Relaxed structures from a DFT study of one Pt atom on free-standing monolayer h-BN with a Stone-Wales defect

They can include metastable forms and reference structures, such as a clean host or a free molecule. Learned potentials proposed many of the starting structures, and made any amorphous part.

A slab (B36N36Pt), relaxed in r2SCAN+rVV10:
73
Lattice="14.9964 0 0 -7.4982 12.9873 0 0 0 14" pbc="T T F"
N 3.186 4.03 5.429
N 0.67 4.068 5.371
B 1.929 4.762 5.409
N 1.959 1.929 5.504
B 3.205 2.597 5.536
B 0.731 2.66 5.49
N 1.901 6.19 5.532
B -0.593 4.715 5.601
B 4.431 4.719 5.587
N 5.668 3.968 5.72
N -0.616 6.161 5.674
N 4.41 6.154 5.655
B 0.634 6.889 5.66
B 3.153 6.884 5.666
N -0.387 1.838 5.802
N 4.393 1.825 5.781
B 5.66 2.525 5.822
N -1.787 3.908 5.803
B 6.923 4.67 5.834
B 5.656 6.842 5.831
B -1.865 6.87 5.839
N 0.615 8.324 5.823
N 8.175 3.941 5.939
B 11.946 4.641 5.904
N -3.085 6.102 5.9
N 6.91 6.112 5.866
N -1.891 8.32 5.938
N 3.127 8.308 5.857
B -0.642 9.042 5.936
B 1.87 9.03 5.925
B 4.287 0.392 6.001
B 1.744 0.614 6.011
N 6.901 1.801 5.985
B 13.263 2.433 5.97
B 8.175 2.501 6.019
N 10.698 3.918 6
B 9.436 4.647 5.97
N 9.416 6.094 5.978
B 8.159 6.816 5.998
B 10.657 6.826 5.984
N 5.629 8.267 6.008
N -0.662 10.483 6.045
B 6.851 0.363 6.071
N 9.434 1.78 6.144
B 10.719 2.472 6.125
N -4.368 8.278 6.073
B -3.147 9.044 6.064
B 4.374 8.992 6.059
N -3.193 10.503 6.145
N 1.859 10.461 6.103
B -1.927 11.208 6.094
B 0.603 11.188 6.102
N 0.616 12.628 6.147
N -1.937 12.653 6.082
B 9.394 0.339 6.211
N 0.258 0.574 6.229
N 11.997 1.738 6.236
N 8.136 8.248 6.17
B 9.377 8.979 6.241
N -4.539 12.703 6.152
B 6.868 8.944 6.251
N 4.351 10.404 6.323
B -4.468 11.231 6.301
B 3.115 11.157 6.272
N 3.145 12.599 6.35
B 11.926 0.299 6.495
N -5.651 10.41 6.515
N 6.831 10.323 6.648
B 5.575 11.065 6.661
N 5.581 12.496 6.888
B 8.095 10.87 7.084
B 6.969 12.835 7.151
Pt -6.966 12.096 8.629

A slab (B36N36Pt), relaxed in r2SCAN+rVV10:
73
Lattice="14.9964 0 0 -7.4982 12.9873 0 0 0 14" pbc="T T F"
B 6.874 0.362 5.928
B 9.37 0.362 5.919
N 6.873 1.805 5.937
N 9.371 1.805 5.927
B 8.122 2.526 5.931
B 10.62 2.527 5.934
N -1.877 3.972 5.928
N 0.624 3.972 5.942
N 3.125 3.973 5.943
N 5.624 3.969 5.941
N 8.122 3.969 5.933
N 10.621 3.969 5.925
B -0.626 4.692 5.925
B 1.875 4.692 5.932
B 4.374 4.692 5.934
B 6.873 4.69 5.934
B 9.372 4.69 5.927
B 11.87 4.692 5.919
N -3.125 6.134 5.911
N -0.626 6.134 5.908
N 1.874 6.134 5.913
N 4.373 6.134 5.92
N 6.872 6.133 5.932
N 9.372 6.133 5.926
B -1.875 6.855 5.906
B 0.624 6.855 5.905
B 3.123 6.855 5.912
B 5.622 6.853 5.925
B 8.122 6.853 5.937
B 10.622 6.853 5.92
N -4.373 8.295 5.927
N -1.875 8.298 5.905
N 0.624 8.298 5.898
N 3.123 8.298 5.905
N 5.621 8.295 5.928
B -3.124 9.018 5.923
B -0.625 9.019 5.902
B 1.873 9.019 5.9
B 4.372 9.018 5.919
N -3.123 10.461 5.938
N -0.625 10.462 5.906
N 1.873 10.462 5.901
N 4.371 10.461 5.929
B -1.874 11.184 5.926
B 0.624 11.184 5.905
B 3.122 11.184 5.916
N -1.871 12.627 5.937
N 0.624 12.627 5.913
N 3.12 12.627 5.922
B 4.38 0.362 5.973
B 11.864 0.362 5.957
N -0.63 1.815 6.004
N 1.878 1.816 6.014
N 4.375 1.806 5.974
N 11.869 1.806 5.954
B 0.624 2.531 5.99
B 3.127 2.532 5.976
B 5.624 2.526 5.95
B 13.117 2.532 5.961
N 8.122 8.295 5.958
B 6.87 9.013 5.961
B 9.375 9.013 5.962
N -5.617 10.453 6.005
N 6.865 10.453 6.002
B -4.37 11.181 5.988
B 5.618 11.181 5.979
N -4.363 12.625 6.012
N 5.611 12.625 5.999
B 1.905 0.38 6.127
B 14.338 0.38 6.115
B 8.122 11.147 6.118
N -6.875 12.627 6.101
Pt -6.87 12.627 8.102

A slab (B36N36Pt), relaxed in r2SCAN+rVV10:
73
Lattice="14.9964 0 0 -7.4982 12.9873 0 0 0 14" pbc="T T F"
B 4.376 0.36 5.928
B 6.873 0.36 5.908
B 9.371 0.36 5.92
N 4.378 1.803 5.937
N 6.873 1.803 5.915
N 9.369 1.803 5.928
B 5.625 2.526 5.927
B 8.121 2.526 5.922
N 5.624 3.969 5.933
N 8.122 3.969 5.928
B 4.375 4.69 5.945
B 6.873 4.69 5.929
B 9.371 4.69 5.937
N -3.126 6.136 5.932
N -0.625 6.135 5.943
N 1.876 6.136 5.94
N 4.374 6.133 5.935
N 6.873 6.133 5.929
N 9.372 6.133 5.927
B -1.875 6.856 5.927
B 0.625 6.856 5.931
B 3.125 6.856 5.93
B 5.624 6.854 5.93
B 8.123 6.854 5.926
B 10.621 6.856 5.923
N -4.374 8.297 5.914
N -1.875 8.298 5.909
N 0.625 8.298 5.911
N 3.124 8.297 5.918
N 5.623 8.296 5.929
N 8.123 8.296 5.927
B -3.124 9.019 5.909
B -0.625 9.019 5.905
B 1.874 9.019 5.91
B 4.373 9.017 5.924
B 6.873 9.017 5.937
B 9.373 9.017 5.922
N -5.621 10.459 5.931
N -3.124 10.461 5.908
N -0.625 10.462 5.899
N 1.874 10.461 5.906
N 4.371 10.459 5.929
B -4.373 11.182 5.925
B -1.874 11.183 5.904
B 0.624 11.183 5.902
B 3.123 11.182 5.922
N -4.372 12.625 5.94
N -1.874 12.626 5.908
N 0.624 12.626 5.905
N 3.122 12.625 5.932
B 1.879 0.358 5.989
B 11.867 0.358 5.982
N 1.887 1.802 6.013
N 11.86 1.802 6.003
B 3.131 2.526 5.973
B 10.615 2.526 5.962
N -1.879 3.98 6.008
N 0.629 3.98 6.014
N 3.127 3.97 5.971
N 10.62 3.97 5.959
B -0.625 4.695 5.992
B 1.878 4.696 5.974
B 11.868 4.696 5.965
N 6.873 10.459 5.959
B 5.62 11.177 5.962
B 8.126 11.177 5.964
N -6.866 12.617 6.006
N 5.616 12.617 6.002
B 14.371 0.323 6.119
N -0.625 1.803 6.101
B 0.657 2.543 6.126
B 13.089 2.543 6.119
Pt -0.628 1.802 8.101

A slab (B36N36Pt), relaxed in r2SCAN+rVV10:
73
Lattice="14.9964 0 0 -7.4982 12.9873 0 0 0 14" pbc="T T F"
N -6.875 12.435 5.659
B 1.941 0.091 6.021
B 14.303 0.091 6.021
B 8.122 11.015 6.078
N -5.599 10.384 6.24
N 6.846 10.384 6.24
N -4.278 12.579 6.174
N 5.525 12.579 6.174
B -4.327 11.117 6.295
B 5.574 11.117 6.295
B 6.86 8.953 6.515
B 9.384 8.953 6.515
N 8.122 8.25 6.604
N -3.111 10.436 6.576
N 4.358 10.436 6.576
N -4.368 8.265 6.705
N 5.615 8.265 6.705
B -3.119 8.997 6.72
B 4.366 8.997 6.72
B -1.878 11.196 6.72
B 3.126 11.196 6.72
B 4.341 0.384 6.775
B 11.902 0.384 6.775
B 8.122 6.813 6.841
N -0.63 10.482 6.809
N 1.877 10.482 6.809
N -1.899 12.641 6.819
N 3.146 12.641 6.819
B 5.618 6.831 6.919
B 10.626 6.831 6.919
N -1.876 8.309 6.892
N 3.123 8.309 6.892
B -0.628 9.039 6.888
B 1.875 9.039 6.888
B 0.624 11.202 6.853
N 0.624 12.639 6.934
B 6.858 0.365 6.969
B 9.385 0.365 6.969
N 6.868 6.106 6.958
N 9.376 6.106 6.958
N 0.624 8.332 6.982
Pt 0.624 0.959 7.104
N 6.844 1.798 7.086
N 9.4 1.798 7.086
B 8.122 2.508 7.109
N 8.122 3.949 7.119
B 6.859 4.661 7.102
B 9.384 4.661 7.102
N -3.123 6.141 7.101
N 4.371 6.141 7.101
B -1.879 6.879 7.092
B 3.126 6.879 7.092
N 4.266 1.777 7.21
N 11.977 1.777 7.21
B 5.559 2.499 7.184
B 10.685 2.499 7.184
N 5.599 3.951 7.215
N 10.645 3.951 7.215
B 0.624 6.905 7.202
B 4.358 4.702 7.283
B 11.886 4.702 7.283
N -0.634 6.203 7.3
N 1.881 6.203 7.3
N -1.873 4.028 7.555
N 3.121 4.028 7.555
B -0.637 4.798 7.629
B 1.885 4.798 7.629
B 3.055 2.568 7.693
B 13.189 2.568 7.693
N 0.624 4.2 7.957
N -0.623 2.046 8.318
N 1.871 2.046 8.318
B 0.624 2.819 8.341

A slab (B36N36Pt), relaxed in r2SCAN+rVV10:
73
Lattice="14.9964 0 0 -7.4982 12.9873 0 0 0 14" pbc="T T F"
Pt 0.621 1.803 5.886
B 0.623 2.554 7.916
B 1.874 0.34 8.012
B 14.37 0.34 8.014
B 4.373 0.355 7.999
B 6.872 0.357 8.006
B 9.371 0.357 8.007
B 11.87 0.355 8.002
N -0.635 1.794 7.957
N 1.882 1.794 7.954
N 4.376 1.8 7.978
N 6.873 1.8 7.997
N 9.371 1.8 7.998
N 11.868 1.8 7.981
B 3.136 2.528 7.969
B 5.626 2.523 7.993
B 8.122 2.523 8.002
B 10.618 2.523 7.996
B 13.107 2.528 7.972
N -1.876 3.967 8.024
N 3.123 3.967 8.021
N 5.622 3.965 8.011
N 8.122 3.965 8.015
N 10.621 3.965 8.013
B 4.373 4.688 8.032
B 6.872 4.687 8.026
B 9.371 4.687 8.027
B 11.87 4.688 8.034
B -1.876 11.18 8.044
B 0.624 11.181 8.043
B 3.123 11.18 8.045
N -4.373 12.619 8.026
N -1.876 12.623 8.013
N 0.623 12.624 8.017
N 3.123 12.623 8.015
N 5.62 12.619 8.028
N 0.624 3.987 8.102
B -0.625 4.695 8.078
B 1.873 4.695 8.077
N -3.126 6.13 8.067
N -0.628 6.136 8.102
N 1.875 6.136 8.101
N 4.373 6.13 8.066
N 6.872 6.129 8.055
N 9.371 6.129 8.056
B 8.122 6.85 8.068
B -1.877 6.854 8.086
B 0.624 6.855 8.104
B 3.124 6.854 8.085
B 5.622 6.85 8.069
B 10.621 6.85 8.07
N -4.375 8.293 8.085
N -1.876 8.296 8.087
N 0.623 8.297 8.094
N 3.123 8.296 8.086
N 5.622 8.293 8.085
N 8.122 8.292 8.093
B -3.126 9.015 8.081
B -0.626 9.017 8.081
B 1.873 9.017 8.081
B 4.373 9.015 8.081
B 6.872 9.013 8.094
B 9.372 9.013 8.094
N -5.624 10.455 8.101
N -3.125 10.458 8.066
N -0.626 10.46 8.057
N 1.873 10.46 8.058
N 4.372 10.458 8.067
N 6.871 10.455 8.101
B -4.375 11.175 8.066
B 5.622 11.175 8.067
B 8.122 11.173 8.111
N -6.875 12.613 8.114

A slab (B36N36Pt), relaxed in r2SCAN+rVV10:
73
Lattice="14.9964 0 0 -7.4982 12.9873 0 0 0 14" pbc="T T F"
N 6.894 1.773 5.942
N 9.391 1.773 5.945
B 8.145 2.495 5.927
N 8.143 3.939 5.926
N 10.641 3.939 5.947
B 9.394 4.66 5.931
N -3.103 6.107 5.928
B -1.852 6.823 5.945
N -1.851 8.267 5.948
N 0.643 12.594 5.93
B 6.897 0.33 5.952
B 9.389 0.329 5.967
B 5.65 2.497 6.001
B 10.641 2.493 6.003
N 5.647 3.939 5.98
B 4.401 4.664 6.013
B 6.897 4.662 5.96
B 11.886 4.667 5.971
N -0.6 6.1 5.974
N 1.901 6.105 6.002
N 4.4 6.106 6.008
N 6.896 6.105 6.001
N 9.393 6.105 5.951
B 0.65 6.824 5.977
B 3.151 6.83 6.01
B 5.649 6.829 6.041
B 8.145 6.825 6.028
B 10.644 6.823 5.953
N -4.348 8.262 6.012
N 0.65 8.266 5.955
N 3.152 8.272 6.028
B -3.1 8.985 6.014
B -0.6 8.987 5.951
B 1.9 8.989 5.993
N -0.603 10.43 5.952
N 1.9 10.43 5.994
B -1.85 11.15 6.017
B 0.65 11.151 5.952
N -1.85 12.594 6.016
N 4.402 1.774 6.115
N 11.879 1.774 6.149
N 0.655 3.939 6.137
N 3.151 3.941 6.075
N -1.863 3.955 6.056
B -0.604 4.66 6.058
B 1.903 4.666 6.071
N 5.649 8.27 6.137
B 4.4 8.996 6.129
N -3.102 10.431 6.094
B 3.149 11.151 6.096
N 3.13 12.592 6.069
B 4.414 0.33 6.156
B 3.162 2.506 6.192
B 13.103 2.535 6.241
N 8.146 8.264 6.162
B 9.405 8.969 6.175
N 4.403 10.436 6.219
B 11.857 0.325 6.282
B 6.895 8.985 6.277
B -4.338 11.137 6.322
N -0.618 1.841 6.448
N 1.92 1.79 6.426
B 0.672 2.521 6.367
N -5.576 10.39 6.415
N -4.319 12.593 6.392
B 5.634 11.163 6.503
N 6.897 10.408 6.571
B 2.033 0.388 6.749
N 5.547 12.589 6.65
B 8.195 10.989 6.875
B 14.062 0.525 7.176
Pt -6.801 12.621 8.003
N -0.915 1.644 8.074

A slab (B36N36Pt), relaxed in r2SCAN+rVV10:
73
Lattice="14.9964 0 0 -7.4982 12.9873 0 0 0 14" pbc="T T F"
N -0.607 6.143 5.747
B -1.861 6.845 5.803
B 0.659 6.854 5.818
B -0.628 4.719 5.917
N -3.11 6.098 5.855
N 1.92 6.135 5.878
N -1.844 8.283 5.884
N 0.666 8.297 5.911
N 0.642 4.057 6.038
B 11.877 4.662 6.025
B 3.166 6.84 5.999
B 10.64 6.801 5.959
N -4.341 8.24 6.023
B -3.09 8.982 6.047
B -0.592 9.011 5.985
N -1.868 3.97 6.076
B 1.92 4.707 6.051
N 4.398 6.089 6.104
N 9.392 6.069 6.058
B 5.648 6.801 6.135
B 8.141 6.784 6.108
N 8.149 8.233 6.148
N 3.166 8.283 6.055
B 1.916 9.011 6.071
N 10.648 3.918 6.238
B 9.389 4.628 6.201
N 6.889 6.067 6.165
N 5.653 8.25 6.167
B 9.414 8.924 6.211
B 4.411 8.987 6.207
N -0.584 10.44 6.198
N 3.13 3.941 6.328
N 8.137 3.914 6.343
B 4.387 4.645 6.268
B 6.879 4.622 6.299
B 6.902 8.951 6.26
N -3.071 10.396 6.296
N 1.922 10.445 6.27
B 0.663 11.159 6.322
N 5.621 3.907 6.412
N 4.412 10.417 6.43
B -1.837 11.146 6.375
N 9.401 1.768 6.545
B 8.132 2.476 6.49
B 10.659 2.486 6.504
N -5.56 10.334 6.535
N 6.9 10.383 6.541
B 3.167 11.156 6.465
N 0.661 12.593 6.486
B 6.887 0.314 6.564
B 9.416 0.325 6.565
N 6.873 1.76 6.593
B 5.596 2.461 6.615
N -1.858 12.575 6.61
N 3.188 12.598 6.647
B 13.105 2.643 6.681
B -4.267 11.08 6.71
B 5.64 11.094 6.736
N 11.924 1.791 6.755
B 3.104 2.541 6.778
B 0.606 2.857 6.754
B 8.178 10.927 6.832
B 11.941 0.322 6.893
N 4.33 1.75 6.851
B 4.359 0.251 6.956
N 1.767 2.086 7.147
N -0.632 2.313 7.222
N 5.639 12.473 7.196
N -4.235 12.377 7.269
B 1.113 1.06 7.865
B 6.825 12.858 7.941
N -0.285 1.244 8.05
Pt -6.165 12.167 8.253

A slab (B36N36Pt), relaxed in r2SCAN+rVV10:
73
Lattice="14.9964 0 0 -7.4982 12.9873 0 0 0 14" pbc="T T F"
Pt -6.968 12.109 5.372
B 8.093 10.881 6.915
B 6.966 12.847 6.85
N 5.577 12.507 7.112
N 6.828 10.333 7.349
B 5.572 11.076 7.336
B 11.923 0.309 7.506
N -5.654 10.421 7.485
N 3.142 12.61 7.65
B 6.864 8.954 7.746
N 4.348 10.415 7.673
B -4.472 11.241 7.7
B 3.112 11.167 7.726
B 9.39 0.35 7.79
N 0.254 0.583 7.775
N 11.993 1.749 7.767
N 8.132 8.259 7.828
B 9.373 8.99 7.758
B 6.848 0.373 7.931
N 9.431 1.79 7.858
B 10.716 2.483 7.878
N -4.372 8.288 7.927
B 4.37 9.002 7.936
B -3.151 9.054 7.937
N -3.197 10.514 7.857
N 1.856 10.472 7.896
B -1.931 11.219 7.908
B 0.6 11.198 7.898
N 0.612 12.639 7.854
N -4.543 12.714 7.85
N -1.94 12.663 7.92
B 4.283 0.402 8
B 1.741 0.624 7.991
N 6.898 1.812 8.016
B 13.259 2.444 8.033
B 8.172 2.512 7.982
N 10.695 3.928 8.002
B 9.432 4.658 8.031
N 9.412 6.105 8.022
B 8.155 6.827 8
B 10.653 6.837 8.016
N 5.625 8.277 7.987
N -0.665 10.494 7.956
N 8.172 3.952 8.061
B 11.943 4.651 8.099
N -3.088 6.112 8.102
N 6.906 6.122 8.13
N -1.895 8.33 8.062
N 3.124 8.318 8.138
B 1.867 9.04 8.072
B -0.646 9.052 8.064
N -0.391 1.848 8.2
N 4.39 1.835 8.219
B 5.656 2.536 8.178
N -1.791 3.918 8.199
B 6.919 4.68 8.164
B -1.868 6.88 8.162
B 5.653 6.853 8.164
N 0.612 8.334 8.175
N 5.664 3.979 8.278
N -0.619 6.171 8.326
N 4.406 6.165 8.34
B 0.631 6.899 8.338
B 3.149 6.894 8.329
B -0.597 4.726 8.399
B 4.428 4.73 8.409
N 1.955 1.939 8.496
B 3.201 2.607 8.463
B 0.728 2.67 8.51
N 1.898 6.2 8.464
N 3.182 4.041 8.568
N 0.667 4.078 8.628
B 1.925 4.772 8.588

A slab (B36N36Pt), relaxed in r2SCAN+rVV10:
73
Lattice="14.9964 0 0 -7.4982 12.9873 0 0 0 14" pbc="T T F"
N 0.32 0.405 5.681
B 4.302 0.364 6.343
B 6.846 0.351 6.32
N 6.879 1.794 6.328
N 9.396 1.782 6.306
N 11.926 1.758 6.297
B 8.139 2.504 6.312
B 10.659 2.489 6.276
B 13.175 2.466 6.254
N -1.828 3.919 6.274
N 8.143 3.948 6.321
N 10.654 3.934 6.253
B 9.395 4.662 6.3
B 11.902 4.653 6.267
N -3.109 6.103 6.292
N 9.388 6.106 6.346
B 10.633 6.83 6.331
B -1.876 6.852 6.317
N -1.89 8.298 6.321
B -3.144 9.024 6.345
B -0.641 9.023 6.338
N -3.169 10.473 6.339
N -0.652 10.465 6.319
B -1.912 11.188 6.305
N -1.923 12.63 6.308
N 0.608 12.619 6.339
N -4.485 12.65 6.309
B 9.372 0.339 6.361
N -0.483 1.768 6.419
N 4.376 1.809 6.446
B 5.631 2.517 6.394
N 5.639 3.963 6.424
B -0.607 4.695 6.392
B 6.891 4.674 6.382
N -0.623 6.134 6.361
N 6.886 6.116 6.421
B 8.136 6.829 6.434
B 0.626 6.863 6.411
N -4.377 8.276 6.374
N 0.614 8.302 6.385
B 1.866 9.018 6.431
N 1.86 10.457 6.429
B -4.431 11.204 6.444
B 0.606 11.178 6.358
B 11.891 0.315 6.515
B 1.735 0.474 6.489
B 4.4 4.704 6.486
N 4.387 6.14 6.462
N 1.883 6.154 6.477
B 5.637 6.846 6.463
B 3.135 6.864 6.469
N 3.121 8.299 6.47
N 5.624 8.281 6.533
B 4.372 9.006 6.547
B 9.373 8.989 6.532
B 3.117 11.166 6.513
N 3.124 12.607 6.465
B 0.707 2.599 6.613
B 3.167 2.567 6.611
N 0.646 4.014 6.565
N 3.152 4.006 6.584
B 1.904 4.724 6.557
N 8.126 8.266 6.558
B 6.872 8.983 6.649
N 4.363 10.44 6.627
N 1.926 1.899 6.734
N -5.634 10.427 6.705
B 14.422 0.222 6.838
B 5.607 11.148 6.803
N 5.599 12.583 6.793
N 6.858 10.404 6.901
B 8.133 11.006 7.197
Pt -6.759 12.635 8.318

A slab (B36N36Pt), relaxed in r2SCAN+rVV10:
73
Lattice="14.9964 0 0 -7.4982 12.9873 0 0 0 14" pbc="T T F"
Pt -0.608 1.799 5.895
B 14.388 0.32 7.877
N -0.608 1.8 7.895
B 0.673 2.54 7.88
B 13.106 2.54 7.87
B 1.895 0.354 8.016
B 11.883 0.355 8.007
N 1.903 1.798 7.996
N 11.876 1.798 7.985
B 3.147 2.522 8.04
B 10.631 2.522 8.028
N -1.863 3.976 7.985
N 0.645 3.976 7.993
N 3.142 3.966 8.045
N 10.636 3.966 8.032
B -0.609 4.691 8.009
B 1.894 4.692 8.038
B 11.884 4.692 8.028
N 6.889 10.456 8.04
B 5.636 11.174 8.034
B 8.142 11.173 8.036
N -6.85 12.613 7.993
N 5.632 12.613 7.989
B 4.392 0.357 8.081
B 6.889 0.357 8.096
B 9.387 0.357 8.073
N 4.394 1.8 8.076
N 6.889 1.8 8.09
N 9.385 1.8 8.065
B 5.641 2.522 8.084
B 8.137 2.522 8.078
N 5.64 3.965 8.08
N 8.138 3.965 8.074
B 4.391 4.687 8.07
B 6.889 4.686 8.08
B 9.387 4.687 8.061
N -3.11 6.133 8.065
N -0.609 6.132 8.061
N 1.892 6.133 8.073
N 4.39 6.13 8.081
N 6.889 6.129 8.08
N 9.388 6.13 8.073
B -1.859 6.852 8.073
B 0.641 6.852 8.077
B 3.141 6.852 8.084
B 5.64 6.851 8.082
B 8.139 6.85 8.078
B 10.637 6.852 8.076
N -4.358 8.294 8.088
N -1.859 8.295 8.093
N 0.641 8.295 8.096
N 3.14 8.294 8.091
N 5.639 8.293 8.078
N 8.139 8.293 8.076
B -3.108 9.015 8.094
B -0.609 9.016 8.099
B 1.89 9.015 8.095
B 4.389 9.014 8.081
B 6.889 9.014 8.066
B 9.389 9.013 8.08
N -5.606 10.455 8.071
N -3.108 10.458 8.097
N -0.609 10.458 8.105
N 1.89 10.458 8.094
N 4.387 10.455 8.069
B -4.357 11.178 8.079
B -1.858 11.179 8.101
B 0.64 11.18 8.099
B 3.139 11.178 8.075
N -4.356 12.621 8.067
N -1.858 12.622 8.098
N 0.64 12.622 8.094
N 3.138 12.622 8.058

A slab (B36N36Pt), relaxed in r2SCAN+rVV10:
73
Lattice="14.9964 0 0 -7.4982 12.9873 0 0 0 14" pbc="T T F"
Pt -6.871 12.628 5.895
B 1.905 0.374 7.886
B 14.338 0.374 7.873
B 8.121 11.142 7.862
N -6.875 12.622 7.895
B 4.379 0.356 8.044
B 11.863 0.356 8.023
N -0.632 1.81 7.994
N 1.877 1.81 8.006
N 11.868 1.8 8.031
B 0.623 2.525 8.023
B 3.126 2.526 8.049
B 13.116 2.526 8.033
B 8.121 6.847 8.043
N 5.619 8.289 8.048
N 8.121 8.289 8.014
B 6.868 9.007 8.011
B 9.374 9.007 8.014
N -5.618 10.447 7.977
N 6.863 10.447 7.97
N 4.369 10.455 8.045
B -4.372 11.175 8.008
B 5.617 11.175 7.994
N -4.364 12.619 7.998
N 5.609 12.619 7.979
B 6.873 0.356 8.082
B 9.369 0.356 8.072
N 4.374 1.8 8.053
N 6.872 1.798 8.078
N 9.37 1.798 8.067
B 5.623 2.521 8.072
B 8.121 2.52 8.073
B 10.619 2.521 8.055
N -1.879 3.966 8.07
N 0.623 3.965 8.075
N 3.124 3.966 8.084
N 5.622 3.963 8.078
N 8.121 3.963 8.068
N 10.62 3.963 8.064
B -0.628 4.686 8.083
B 1.873 4.686 8.089
B 4.373 4.686 8.085
B 6.872 4.684 8.07
B 9.37 4.684 8.064
B 11.869 4.686 8.073
N -3.126 6.128 8.08
N -0.627 6.128 8.1
N 1.872 6.128 8.103
N 4.372 6.127 8.086
N 6.871 6.126 8.059
N 9.371 6.126 8.056
B -1.877 6.849 8.092
B 0.623 6.849 8.104
B 3.122 6.849 8.093
B 5.621 6.847 8.065
B 10.621 6.847 8.064
N -4.374 8.289 8.053
N -1.876 8.291 8.091
N 0.623 8.292 8.105
N 3.121 8.291 8.087
B -3.125 9.012 8.068
B -0.627 9.013 8.098
B 1.872 9.013 8.094
B 4.371 9.012 8.06
N -3.124 10.455 8.059
N -0.626 10.456 8.095
N 1.872 10.456 8.087
B -1.875 11.178 8.078
B 0.623 11.178 8.091
B 3.12 11.178 8.063
N -1.873 12.62 8.076
N 0.623 12.621 8.086
N 3.118 12.62 8.057
